Relaxed point defects in H2C5Si5 (P3m1)

Each is one defect in a periodic cell, named by the atoms that it adds and removes. Nearby atoms may have rearranged, and its site needn't be the most stable one. Unless it was free, the lattice is the bulk crystal's, which may come from another functional.

One C vacancy (C94H38Si95, charge +2), relaxed in r2SCAN+rVV10:
227
Lattice="10.7779 8.0005 0 -1.5397 13.3342 0 3.0794 0 14.9639" pbc="T T T"
H -0.007 5.332 -0.001
H 6.153 5.327 -0.001
H 6.155 10.662 0
H 9.235 15.996 -0.001
C 1.508 2.65 1.09
C -0.007 5.333 1.102
C 3.065 5.327 1.099
C 6.152 5.326 1.102
C 1.541 8.002 1.099
C 4.621 7.987 1.098
C 7.723 7.98 1.086
C -0.001 10.684 1.086
C 3.079 10.663 1.102
C 6.157 10.66 1.103
C 9.253 10.657 1.087
C 1.505 13.318 1.09
C 4.607 13.33 1.099
C 7.696 13.332 1.099
C 3.066 15.994 1.101
C 6.152 16.004 1.098
C 9.235 16.002 1.102
C 7.695 18.693 1.085
H 10.874 8.085 1.369
Si -0.005 3.572 1.698
Si 3.08 3.557 1.694
Si 1.533 6.221 1.693
Si 4.61 6.212 1.692
Si 7.678 6.207 1.698
Si 0.002 8.863 1.697
Si 3.081 8.886 1.692
Si 6.14 8.891 1.695
Si 1.553 11.545 1.698
Si 4.615 11.554 1.693
Si 7.677 11.566 1.696
Si 3.081 14.225 1.693
Si 6.151 14.22 1.692
Si 9.232 14.22 1.693
Si 4.609 16.883 1.692
Si 7.693 16.866 1.696
Si 1.633 0.946 1.759
Si 9.081 8.982 1.777
Si 9.239 19.357 1.781
C 1.531 0.884 3.599
C 3.07 3.549 3.588
C 1.534 6.219 3.59
C 4.614 6.216 3.59
C 7.693 6.217 3.589
C -0.003 8.887 3.59
C 3.076 8.885 3.59
C 6.156 8.882 3.588
C 9.234 8.885 3.596
C 1.536 11.552 3.59
C 4.615 11.552 3.591
C 7.695 11.551 3.589
C 10.772 11.553 3.59
C 3.07 14.217 3.587
C 6.153 14.22 3.589
C 9.232 14.22 3.591
C 4.612 16.884 3.59
C 7.694 16.889 3.588
C 9.235 19.552 3.597
Si 1.534 2.683 4.229
Si 3.073 5.332 4.216
Si 6.145 5.324 4.218
Si 1.541 7.993 4.217
Si 4.61 7.992 4.216
Si 7.674 7.982 4.231
Si 10.776 7.998 4.234
Si 0.02 10.651 4.232
Si 3.083 10.658 4.218
Si 6.151 10.664 4.218
Si 9.235 10.688 4.231
Si 1.55 13.321 4.228
Si 4.616 13.33 4.215
Si 7.692 13.335 4.216
Si 10.774 13.339 4.218
Si 3.074 15.997 4.216
Si 6.15 15.994 4.215
Si 9.234 15.994 4.218
Si 7.673 18.653 4.231
C 1.535 2.662 6.108
C 4.616 2.664 6.103
C 3.077 5.329 6.104
C 6.157 5.331 6.105
C 1.534 7.996 6.105
C 4.615 7.999 6.104
C 7.695 7.998 6.108
C 10.772 7.996 6.104
C 3.072 10.666 6.105
C 6.152 10.664 6.103
C 9.234 10.661 6.108
C 1.533 13.332 6.108
C 4.613 13.333 6.103
C 7.693 13.328 6.103
C 10.774 13.327 6.105
C 6.157 15.997 6.103
C 9.234 15.995 6.103
C 7.696 18.665 6.108
C 10.772 18.665 6.109
Si 3.081 1.778 6.731
Si 1.539 4.445 6.73
Si 4.617 4.442 6.728
Si 3.076 7.108 6.727
Si 6.149 7.108 6.73
Si 9.231 7.106 6.734
Si 1.539 9.771 6.731
Si 4.612 9.777 6.729
Si 7.688 9.778 6.731
Si 10.775 9.779 6.734
Si 0 12.44 6.734
Si 3.079 12.442 6.73
Si 6.152 12.443 6.728
Si 9.233 12.445 6.73
Si 4.617 15.11 6.728
Si 7.694 15.105 6.728
Si 10.774 15.106 6.728
Si 6.152 17.771 6.73
Si 9.235 17.768 6.732
C 3.077 1.776 8.62
C 1.538 4.441 8.619
C 4.618 4.443 8.618
C 7.698 4.443 8.618
C 3.076 7.11 8.617
C 6.156 7.111 8.618
C 9.236 7.109 8.621
C 1.535 9.776 8.619
C 4.614 9.778 8.618
C 7.695 9.775 8.619
C 10.775 9.774 8.62
C 3.074 12.445 8.62
C 6.154 12.442 8.618
C 9.235 12.439 8.618
C 4.617 15.11 8.618
C 7.696 15.107 8.617
C 10.775 15.107 8.618
C 9.236 17.776 8.62
C 10.774 20.444 8.621
Si 3.08 3.555 9.245
Si 6.158 3.553 9.243
Si 1.538 6.22 9.243
Si 4.616 6.221 9.243
Si 7.693 6.219 9.245
Si 3.076 8.887 9.243
Si 6.153 8.889 9.244
Si 9.234 8.887 9.246
Si 12.317 8.888 9.247
Si 1.538 11.553 9.246
Si 4.614 11.555 9.244
Si 7.693 11.555 9.243
Si 10.776 11.555 9.244
Si 3.079 14.222 9.245
Si 6.156 14.22 9.243
Si 9.236 14.218 9.243
Si 7.696 16.884 9.244
Si 10.775 16.884 9.244
Si 9.236 19.553 9.247
C 3.078 3.553 11.147
C 6.158 3.555 11.144
C 4.617 6.222 11.145
C 7.697 6.221 11.146
C 3.076 8.889 11.144
C 6.156 8.889 11.146
C 9.236 8.887 11.147
C 12.316 8.888 11.148
C 1.536 11.556 11.148
C 4.614 11.556 11.147
C 7.695 11.553 11.145
C 10.776 11.553 11.146
C 3.077 14.222 11.148
C 6.157 14.221 11.144
C 9.236 14.219 11.144
C 12.316 14.221 11.144
C 7.698 16.888 11.145
C 10.775 16.888 11.146
C 9.237 19.556 11.149
Si 4.618 4.444 11.747
Si 7.698 4.443 11.748
Si 3.077 7.11 11.747
Si 6.157 7.111 11.748
Si 1.536 9.776 11.745
Si 4.616 9.778 11.747
Si 10.775 9.777 11.748
Si 6.156 12.444 11.747
Si 9.235 12.442 11.748
Si 12.316 12.443 11.747
Si 4.618 15.111 11.746
Si 7.697 15.109 11.747
Si 10.775 15.109 11.747
Si 9.236 17.777 11.75
Si 3.077 1.776 11.752
Si 9.236 7.11 11.75
Si 7.696 9.777 11.75
Si 3.076 12.445 11.75
Si 10.776 20.445 11.752
H 4.614 4.44 13.245
H 7.695 4.442 13.246
H 3.076 7.11 13.245
H 6.156 7.109 13.246
H 9.238 7.111 13.248
H 4.615 9.777 13.245
H 7.698 9.776 13.247
H 10.775 9.776 13.245
H 6.154 12.444 13.245
H 9.237 12.442 13.245
H 12.314 12.44 13.245
H 4.615 15.11 13.244
H 7.695 15.111 13.245
H 10.776 15.112 13.245
H 9.238 17.779 13.247
H 12.315 17.777 13.244
H 3.076 1.767 13.253
H 3.069 12.446 13.252
H 10.782 20.448 13.253
H 10.791 8.021 14.95
H 10.807 18.662 14.949
H 4.615 2.638 14.953
H 6.146 5.326 14.959
H 4.616 7.999 14.96
H 7.699 7.989 14.959
H 12.293 10.64 14.951
H 3.043 10.656 14.95
H 6.158 10.664 14.962
H 4.592 13.347 14.953
H 7.688 13.331 14.96
H 10.774 13.331 14.959
H 6.149 15.996 14.962
H 9.233 16.003 14.959

H in place of one C atom (C94H39Si95, charge +3), relaxed in r2SCAN+rVV10:
228
Lattice="10.7779 8.0005 0 -1.5397 13.3342 0 3.0794 0 14.9639" pbc="T T T"
H -0.004 5.343 0.006
H 3.077 5.334 0.009
H 6.149 5.327 0.007
H 1.539 7.999 0.009
H 4.615 7.999 0.009
H 10.774 7.998 0.007
H 3.087 10.662 0.007
H 6.155 10.667 0.01
H 4.619 13.332 0.01
H 7.694 13.337 0.01
H 3.079 16 0.01
H 6.153 15.998 0.01
H 9.235 15.998 0.01
C 1.538 2.678 1.1
C -0.004 5.338 1.11
C 3.076 5.334 1.112
C 6.152 5.33 1.111
C 1.539 7.999 1.112
C 4.616 7.998 1.113
C 7.684 7.994 1.1
C 10.774 7.999 1.113
C 0.008 10.658 1.1
C 3.082 10.663 1.11
C 6.157 10.666 1.114
C 9.233 10.679 1.1
C 1.548 13.328 1.1
C 4.619 13.331 1.114
C 7.695 13.336 1.114
C 3.076 15.999 1.113
C 6.153 15.999 1.114
C 9.235 16.001 1.113
C 7.685 18.659 1.1
Si 9.207 8.904 1.628
Si 0.024 14.237 1.626
Si 9.235 19.523 1.627
Si -0.003 3.567 1.678
Si 3.083 3.561 1.687
Si 1.538 6.223 1.688
Si 4.614 6.222 1.689
Si 7.685 6.215 1.681
Si 0 8.878 1.687
Si 3.078 8.886 1.69
Si 6.147 8.891 1.689
Si 1.548 11.549 1.679
Si 4.619 11.556 1.691
Si 7.688 11.564 1.688
Si 3.087 14.224 1.688
Si 6.155 14.223 1.691
Si 9.233 14.224 1.69
Si 4.615 16.887 1.691
Si 7.692 16.879 1.688
C 1.552 0.897 3.585
C 3.073 3.552 3.596
C 1.537 6.223 3.596
C 4.616 6.22 3.597
C 7.694 6.219 3.59
C -0.003 8.891 3.596
C 3.079 8.888 3.597
C 6.16 8.887 3.598
C 9.22 8.898 3.584
C 1.541 11.553 3.589
C 4.62 11.555 3.598
C 7.699 11.554 3.597
C 10.775 11.56 3.588
C 3.073 14.22 3.597
C 6.155 14.222 3.598
C 9.234 14.225 3.597
C 4.614 16.886 3.598
C 7.695 16.892 3.597
C 9.236 19.537 3.583
Si 10.774 7.998 3.781
Si 1.531 2.687 4.192
Si 3.076 5.335 4.208
Si 6.148 5.326 4.209
Si 1.541 7.999 4.208
Si 4.616 7.996 4.21
Si 7.681 7.985 4.199
Si 0.019 10.659 4.194
Si 3.088 10.661 4.208
Si 6.158 10.666 4.213
Si 9.241 10.688 4.193
Si 1.552 13.318 4.193
Si 4.62 13.332 4.21
Si 7.695 13.338 4.21
Si 10.775 13.346 4.207
Si 3.076 15.999 4.213
Si 6.153 15.998 4.211
Si 9.235 16.001 4.213
Si 7.676 18.659 4.198
C 1.542 2.649 6.098
C 4.615 2.665 6.112
C 3.08 5.33 6.107
C 6.16 5.333 6.11
C 1.537 7.997 6.108
C 4.623 8 6.11
C 7.716 8.011 6.102
C 3.079 10.667 6.11
C 6.159 10.666 6.112
C 9.23 10.656 6.099
C 1.52 13.346 6.099
C 4.615 13.34 6.109
C 7.691 13.333 6.109
C 10.775 13.335 6.109
C 6.161 16 6.11
C 9.236 16.001 6.112
C 7.714 18.672 6.101
C 10.762 18.666 6.1
H 10.653 7.876 6.337
Si 3.093 1.786 6.749
Si 4.618 4.443 6.736
Si 1.541 4.48 6.742
Si 3.08 7.111 6.737
Si 6.14 7.1 6.74
Si 1.566 9.757 6.742
Si 4.622 9.776 6.737
Si 7.681 9.784 6.748
Si 3.105 12.432 6.742
Si 6.154 12.444 6.738
Si 9.23 12.483 6.743
Si 4.618 15.114 6.737
Si 7.697 15.113 6.738
Si 10.776 15.117 6.737
Si 6.14 17.765 6.74
Si 9.234 17.76 6.747
Si 9.106 7.03 6.799
Si 10.772 10.032 6.829
Si 0.192 12.323 6.822
C 3.081 1.78 8.629
C 1.54 4.445 8.628
C 4.62 4.446 8.628
C 7.7 4.446 8.628
C 3.08 7.111 8.627
C 6.161 7.114 8.627
C 9.247 7.117 8.634
C 1.538 9.777 8.629
C 4.618 9.779 8.629
C 7.696 9.781 8.629
C 10.777 9.769 8.634
C 3.078 12.447 8.629
C 6.157 12.447 8.628
C 9.236 12.446 8.629
C 4.62 15.113 8.628
C 7.698 15.112 8.629
C 10.778 15.111 8.629
C 9.238 17.776 8.63
C 10.767 20.45 8.634
Si 3.086 3.562 9.261
Si 6.157 3.554 9.259
Si 1.541 6.229 9.26
Si 4.617 6.222 9.258
Si 7.679 6.211 9.27
Si 3.084 8.885 9.26
Si 6.153 8.891 9.261
Si 9.218 8.897 9.268
Si 12.336 8.9 9.265
Si 1.566 11.54 9.275
Si 4.624 11.555 9.26
Si 7.692 11.562 9.262
Si 10.777 11.591 9.277
Si 3.088 14.226 9.261
Si 6.158 14.224 9.259
Si 9.236 14.23 9.262
Si 7.696 16.883 9.262
Si 10.779 16.883 9.262
Si 9.234 19.536 9.269
C 3.08 3.557 11.157
C 6.159 3.557 11.157
C 4.62 6.224 11.156
C 7.7 6.224 11.158
C 3.079 8.89 11.157
C 6.158 8.89 11.158
C 9.238 8.89 11.154
C 12.317 8.89 11.152
C 1.538 11.557 11.161
C 4.618 11.557 11.158
C 7.697 11.557 11.158
C 10.778 11.556 11.162
C 3.08 14.224 11.157
C 6.158 14.224 11.158
C 9.238 14.224 11.159
C 12.318 14.224 11.157
C 7.698 16.89 11.158
C 10.778 16.89 11.158
C 9.238 19.557 11.156
Si 3.083 1.781 11.761
Si 4.621 4.447 11.764
Si 7.698 4.442 11.766
Si 3.08 7.112 11.765
Si 6.155 7.114 11.766
Si 9.237 7.112 11.764
Si 1.54 9.773 11.766
Si 4.618 9.779 11.765
Si 7.694 9.781 11.765
Si 10.777 9.778 11.764
Si 3.083 12.448 11.764
Si 6.157 12.448 11.765
Si 9.233 12.449 11.767
Si 12.322 12.449 11.766
Si 4.621 15.114 11.764
Si 7.697 15.111 11.767
Si 10.778 15.111 11.767
Si 9.237 17.774 11.765
Si 10.776 20.447 11.763
H 3.07 1.773 13.257
H 4.618 4.446 13.259
H 7.699 4.451 13.26
H 3.08 7.112 13.26
H 6.164 7.11 13.26
H 9.241 7.115 13.258
H 12.315 7.118 13.257
H 4.619 9.779 13.26
H 7.706 9.775 13.259
H 10.781 9.773 13.257
H 3.07 12.445 13.26
H 6.158 12.444 13.26
H 9.243 12.44 13.261
H 12.313 12.442 13.26
H 4.615 15.113 13.26
H 7.698 15.113 13.261
H 10.779 15.113 13.261
H 9.238 17.786 13.259
H 12.316 17.788 13.26
H 4.622 2.692 14.96
H 10.748 7.99 14.961
H 3.098 10.647 14.96
H 12.308 10.693 14.96
H 4.643 13.324 14.96
H 10.754 18.648 14.96

One H vacancy (C95H37Si95, charge +1), relaxed in r2SCAN+rVV10:
227
Lattice="10.7779 8.0005 0 -1.5397 13.3342 0 3.0794 0 14.9639" pbc="T T T"
H 1.54 2.667 0.026
H 0.001 5.333 0.026
H 3.079 5.331 0.026
H 6.158 5.331 0.025
H 1.539 8 0.026
H 4.616 7.999 0.025
H 7.698 7.993 0.021
H 10.779 7.999 0.026
H -0.003 10.667 0.026
H 3.075 10.668 0.025
H 6.152 10.67 0.02
H 9.244 10.669 0.021
H 1.536 13.335 0.026
H 4.615 13.335 0.025
H 7.698 13.335 0.025
H 3.077 16.001 0.026
H 6.157 16 0.026
H 9.238 16 0.025
H 7.699 18.666 0.025
C 1.539 2.667 1.129
C -0.001 5.333 1.129
C 3.079 5.333 1.129
C 6.158 5.333 1.128
C 1.539 8 1.129
C 4.618 8 1.128
C 7.697 8 1.125
C 10.777 7.999 1.129
C -0.001 10.667 1.129
C 3.078 10.667 1.128
C 6.158 10.666 1.125
C 9.236 10.666 1.125
C 1.538 13.334 1.129
C 4.617 13.334 1.128
C 7.698 13.334 1.128
C 3.079 16 1.129
C 6.158 16 1.129
C 9.238 16 1.129
C 7.697 18.666 1.129
Si 1.538 0.889 1.708
Si 0 3.556 1.707
Si 3.079 3.556 1.709
Si 1.539 6.223 1.709
Si 4.618 6.222 1.709
Si 7.697 6.22 1.708
Si -0.001 8.889 1.709
Si 3.078 8.89 1.709
Si 6.156 8.888 1.708
Si 9.238 8.888 1.707
Si 1.538 11.557 1.709
Si 4.616 11.557 1.708
Si 7.697 11.557 1.707
Si 3.078 14.223 1.709
Si 6.157 14.223 1.709
Si 9.238 14.223 1.709
Si 4.618 16.889 1.709
Si 7.698 16.888 1.709
Si 9.237 19.555 1.708
C 1.54 0.89 3.612
C 3.082 3.557 3.613
C 1.541 6.224 3.612
C 4.619 6.224 3.612
C 7.699 6.223 3.611
C 0.001 8.891 3.612
C 3.08 8.89 3.612
C 6.159 8.89 3.61
C 9.239 8.891 3.61
C 1.541 11.557 3.612
C 4.621 11.557 3.611
C 7.698 11.558 3.61
C 10.779 11.557 3.611
C 3.081 14.224 3.612
C 6.16 14.224 3.612
C 9.239 14.225 3.611
C 4.62 16.891 3.612
C 7.699 16.891 3.612
C 9.239 19.556 3.612
Si 1.542 2.668 4.222
Si 3.08 5.335 4.226
Si 6.159 5.334 4.226
Si 1.541 8.002 4.227
Si 4.619 8.001 4.226
Si 7.699 8.001 4.223
Si 10.779 8 4.222
Si 0.002 10.668 4.226
Si 3.081 10.668 4.226
Si 6.159 10.668 4.225
Si 9.239 10.669 4.221
Si 1.542 13.335 4.224
Si 4.621 13.335 4.226
Si 7.7 13.337 4.225
Si 10.779 13.336 4.223
Si 3.082 16.001 4.226
Si 6.16 16.002 4.227
Si 9.239 16.003 4.226
Si 7.699 18.668 4.225
C 1.541 2.668 6.127
C 4.622 2.667 6.125
C 3.08 5.335 6.125
C 6.159 5.334 6.124
C 1.542 8.003 6.125
C 4.62 8.002 6.124
C 7.699 8.002 6.122
C 10.78 8.003 6.127
C 3.083 10.668 6.124
C 6.161 10.668 6.123
C 9.241 10.669 6.126
C 1.544 13.334 6.124
C 4.623 13.335 6.124
C 7.701 13.337 6.124
C 10.78 13.338 6.123
C 6.161 16.003 6.125
C 9.24 16.005 6.124
C 7.699 18.67 6.124
C 10.781 18.67 6.125
Si 3.085 1.778 6.73
Si 1.542 4.449 6.73
Si 4.62 4.446 6.736
Si 3.081 7.114 6.738
Si 6.159 7.112 6.736
Si 9.237 7.111 6.73
Si 1.543 9.78 6.738
Si 4.621 9.779 6.738
Si 7.698 9.779 6.73
Si 10.78 9.78 6.726
Si 0.005 12.445 6.73
Si 3.085 12.445 6.737
Si 6.162 12.446 6.736
Si 9.24 12.451 6.73
Si 4.623 15.112 6.737
Si 7.701 15.116 6.737
Si 10.78 15.117 6.737
Si 6.159 17.78 6.737
Si 9.24 17.782 6.736
C 3.09 1.779 8.636
C 4.62 4.446 8.635
C 7.699 4.446 8.636
C 1.546 4.453 8.636
C 3.082 7.114 8.637
C 6.159 7.112 8.636
C 9.236 7.107 8.635
C 1.544 9.78 8.637
C 4.621 9.78 8.637
C 7.693 9.781 8.635
C 3.085 12.445 8.636
C 6.163 12.447 8.635
C 9.237 12.455 8.635
C 4.624 15.113 8.636
C 7.701 15.117 8.636
C 10.78 15.118 8.637
C 9.241 17.783 8.636
C 10.785 20.441 8.636
C 10.781 9.781 8.665
Si 9.21 8.874 9.216
Si 12.351 8.874 9.216
Si 10.78 11.594 9.216
Si 3.087 3.56 9.253
Si 6.161 3.557 9.256
Si 1.543 6.235 9.258
Si 4.62 6.224 9.258
Si 7.692 6.218 9.258
Si 3.083 8.891 9.259
Si 6.153 8.887 9.259
Si 1.552 11.552 9.258
Si 4.624 11.556 9.258
Si 7.697 11.561 9.253
Si 3.093 14.22 9.257
Si 6.163 14.225 9.256
Si 9.24 14.237 9.257
Si 7.7 16.894 9.256
Si 10.781 16.895 9.258
Si 9.241 19.554 9.253
C 3.084 3.559 11.159
C 6.162 3.559 11.16
C 4.623 6.226 11.162
C 7.702 6.225 11.163
C 3.082 8.891 11.163
C 6.162 8.893 11.163
C 9.225 8.883 11.167
C 12.335 8.882 11.168
C 1.54 11.558 11.162
C 4.619 11.559 11.162
C 7.698 11.56 11.159
C 10.78 11.576 11.168
C 3.081 14.225 11.162
C 6.159 14.225 11.16
C 9.24 14.225 11.162
C 12.32 14.223 11.163
C 7.701 16.89 11.16
C 10.78 16.889 11.162
C 9.24 19.556 11.159
Si 10.78 9.781 11.33
Si 3.102 1.793 11.771
Si 7.702 4.443 11.767
Si 4.629 4.452 11.766
Si 3.085 7.115 11.768
Si 6.161 7.114 11.768
Si 9.241 7.09 11.77
Si 1.542 9.776 11.767
Si 4.618 9.782 11.767
Si 7.681 9.795 11.771
Si 3.081 12.446 11.768
Si 6.153 12.452 11.766
Si 9.218 12.46 11.771
Si 12.342 12.458 11.771
Si 4.624 15.117 11.767
Si 7.696 15.115 11.767
Si 10.781 15.114 11.768
Si 9.241 17.772 11.766
Si 10.779 20.423 11.771
H 3.084 1.78 13.263
H 4.622 4.448 13.261
H 7.704 4.449 13.262
H 3.084 7.115 13.262
H 6.165 7.116 13.264
H 9.241 7.116 13.263
H 4.622 9.783 13.262
H 7.702 9.782 13.263
H 3.08 12.45 13.263
H 6.163 12.448 13.261
H 12.321 12.45 13.263
H 9.242 12.45 13.263
H 4.622 15.116 13.262
H 7.703 15.114 13.262
H 10.782 15.113 13.263
H 9.242 17.783 13.261
H 12.321 17.782 13.262
H 10.782 20.449 13.263

One H vacancy (C95H37Si95, charge -1), relaxed in r2SCAN+rVV10:
227
Lattice="10.7779 8.0005 0 -1.5397 13.3342 0 3.0794 0 14.9639" pbc="T T T"
H 1.539 2.664 0.026
H -0.004 5.335 0.025
H 3.078 5.334 0.026
H 6.156 5.335 0.025
H 1.539 8 0.026
H 4.622 8.003 0.026
H 7.697 8.035 0.023
H 10.773 8.002 0.027
H 6.189 10.649 0.024
H 9.204 10.648 0.025
H 0 10.667 0.026
H 3.08 10.665 0.025
H 1.541 13.333 0.026
H 4.62 13.334 0.025
H 7.697 13.329 0.027
H 3.079 16 0.027
H 6.159 16.001 0.026
H 9.237 16.001 0.026
H 7.698 18.669 0.026
C 1.539 2.666 1.129
C -0.002 5.333 1.128
C 3.078 5.333 1.129
C 6.158 5.334 1.128
C 1.539 8 1.129
C 4.619 8 1.129
C 7.698 8.002 1.128
C 10.777 8.001 1.13
C 0 10.667 1.13
C 3.079 10.667 1.128
C 6.16 10.666 1.129
C 9.236 10.666 1.129
C 1.54 13.334 1.129
C 4.619 13.334 1.128
C 7.698 13.333 1.13
C 3.079 16.001 1.13
C 6.158 16.001 1.129
C 9.237 16.001 1.129
C 7.698 18.669 1.129
Si 1.538 0.888 1.712
Si -0.005 3.553 1.708
Si 3.078 3.555 1.712
Si 1.537 6.222 1.711
Si 4.618 6.224 1.711
Si 7.697 6.227 1.708
Si -0.001 8.889 1.712
Si 3.08 8.889 1.711
Si 6.16 8.891 1.711
Si 9.234 8.891 1.712
Si 1.541 11.556 1.712
Si 4.622 11.554 1.707
Si 7.698 11.553 1.712
Si 3.08 14.222 1.712
Si 6.159 14.223 1.711
Si 9.236 14.223 1.712
Si 4.619 16.891 1.711
Si 7.698 16.892 1.711
Si 9.237 19.558 1.712
C 1.541 0.89 3.613
C 3.079 3.556 3.613
C 1.54 6.223 3.612
C 4.62 6.223 3.612
C 7.7 6.225 3.612
C 0.001 8.89 3.612
C 3.08 8.89 3.612
C 6.16 8.89 3.615
C 9.239 8.89 3.615
C 1.541 11.558 3.612
C 4.621 11.557 3.611
C 7.7 11.557 3.616
C 10.778 11.557 3.611
C 3.08 14.224 3.613
C 6.16 14.224 3.612
C 9.239 14.224 3.613
C 4.62 16.892 3.612
C 7.7 16.891 3.612
C 9.24 19.56 3.614
Si 1.538 2.667 4.235
Si 3.08 5.334 4.232
Si 6.16 5.336 4.231
Si 1.541 8.001 4.231
Si 4.622 8.002 4.231
Si 7.701 8.002 4.234
Si 10.779 8.004 4.236
Si 0.001 10.669 4.232
Si 3.081 10.669 4.23
Si 6.161 10.668 4.233
Si 9.24 10.667 4.236
Si 1.54 13.336 4.234
Si 4.62 13.334 4.231
Si 7.699 13.334 4.233
Si 10.778 13.334 4.234
Si 3.08 16.003 4.232
Si 6.16 16.002 4.231
Si 9.239 16.002 4.232
Si 7.7 18.67 4.232
C 1.541 2.669 6.126
C 4.621 2.67 6.124
C 3.082 5.335 6.124
C 6.162 5.336 6.125
C 1.541 8.002 6.124
C 4.622 8.002 6.125
C 7.702 8.003 6.128
C 10.78 8.003 6.126
C 3.081 10.67 6.124
C 6.161 10.67 6.126
C 9.241 10.669 6.127
C 1.54 13.337 6.126
C 4.62 13.336 6.124
C 7.7 13.335 6.125
C 10.78 13.334 6.126
C 6.161 16.003 6.123
C 9.24 16.002 6.125
C 7.701 18.67 6.124
C 10.779 18.67 6.124
Si 3.079 1.782 6.75
Si 1.543 4.444 6.75
Si 4.621 4.447 6.746
Si 3.082 7.113 6.743
Si 6.163 7.115 6.746
Si 9.243 7.115 6.75
Si 1.541 9.781 6.742
Si 4.622 9.781 6.743
Si 7.703 9.782 6.75
Si 3.08 12.448 6.745
Si 6.161 12.447 6.746
Si 4.621 15.115 6.743
Si 7.701 15.113 6.744
Si 10.781 15.112 6.745
Si 6.162 17.781 6.744
Si 9.241 17.781 6.745
Si 10.78 9.78 6.755
Si 0 12.448 6.75
Si 9.24 12.444 6.75
C 3.08 1.784 8.637
C 1.544 4.444 8.637
C 4.623 4.448 8.638
C 7.702 4.447 8.636
C 3.083 7.114 8.635
C 6.165 7.116 8.637
C 9.245 7.115 8.637
C 1.542 9.781 8.634
C 4.622 9.782 8.635
C 7.704 9.783 8.637
C 10.781 9.781 8.638
C 3.079 12.449 8.637
C 6.161 12.448 8.639
C 9.24 12.444 8.638
C 4.621 15.115 8.635
C 7.701 15.114 8.635
C 10.781 15.112 8.637
C 9.241 17.781 8.638
C 10.777 20.449 8.637
Si 3.08 3.557 9.266
Si 6.163 3.559 9.26
Si 1.543 6.219 9.261
Si 4.624 6.226 9.259
Si 7.708 6.229 9.263
Si 3.082 8.892 9.257
Si 6.168 8.896 9.262
Si 9.251 8.897 9.288
Si 12.312 8.898 9.289
Si 10.781 11.548 9.289
Si 1.537 11.562 9.262
Si 4.621 11.56 9.259
Si 7.705 11.557 9.267
Si 3.077 14.229 9.262
Si 6.161 14.226 9.26
Si 9.241 14.219 9.262
Si 7.702 16.892 9.26
Si 10.781 16.891 9.259
Si 9.242 19.563 9.266
C 3.079 3.557 11.167
C 6.16 3.555 11.161
C 4.619 6.223 11.16
C 7.7 6.223 11.161
C 3.082 8.892 11.158
C 6.159 8.891 11.16
C 9.241 8.892 11.166
C 12.322 8.892 11.166
C 1.544 11.557 11.16
C 4.625 11.557 11.16
C 7.705 11.557 11.167
C 10.781 11.559 11.166
C 3.086 14.225 11.16
C 6.165 14.226 11.161
C 9.24 14.228 11.16
C 12.321 14.229 11.159
C 7.699 16.895 11.161
C 10.78 16.896 11.159
C 9.242 19.563 11.167
Si 3.067 1.771 11.769
Si 4.616 4.443 11.763
Si 7.698 4.45 11.761
Si 3.08 7.114 11.76
Si 6.162 7.114 11.759
Si 9.241 7.133 11.769
Si 1.543 9.784 11.76
Si 4.624 9.779 11.76
Si 7.718 9.77 11.769
Si 3.082 12.448 11.76
Si 6.168 12.445 11.762
Si 9.259 12.439 11.769
Si 12.303 12.44 11.769
Si 4.621 15.111 11.761
Si 7.705 15.116 11.76
Si 10.78 15.115 11.759
Si 9.24 17.789 11.762
Si 10.782 20.469 11.769
Si 10.781 9.781 12.038
H 3.102 1.777 13.265
H 7.701 4.445 13.258
H 4.627 4.451 13.26
H 3.086 7.118 13.257
H 6.16 7.115 13.256
H 9.23 7.102 13.265
H 4.62 9.784 13.257
H 7.685 9.779 13.264
H 3.087 12.449 13.257
H 6.16 12.452 13.259
H 9.238 12.467 13.264
H 12.325 12.467 13.265
H 4.627 15.116 13.258
H 7.7 15.119 13.258
H 10.783 15.119 13.256
H 9.243 17.779 13.259
H 12.323 17.779 13.258
H 10.795 20.436 13.265
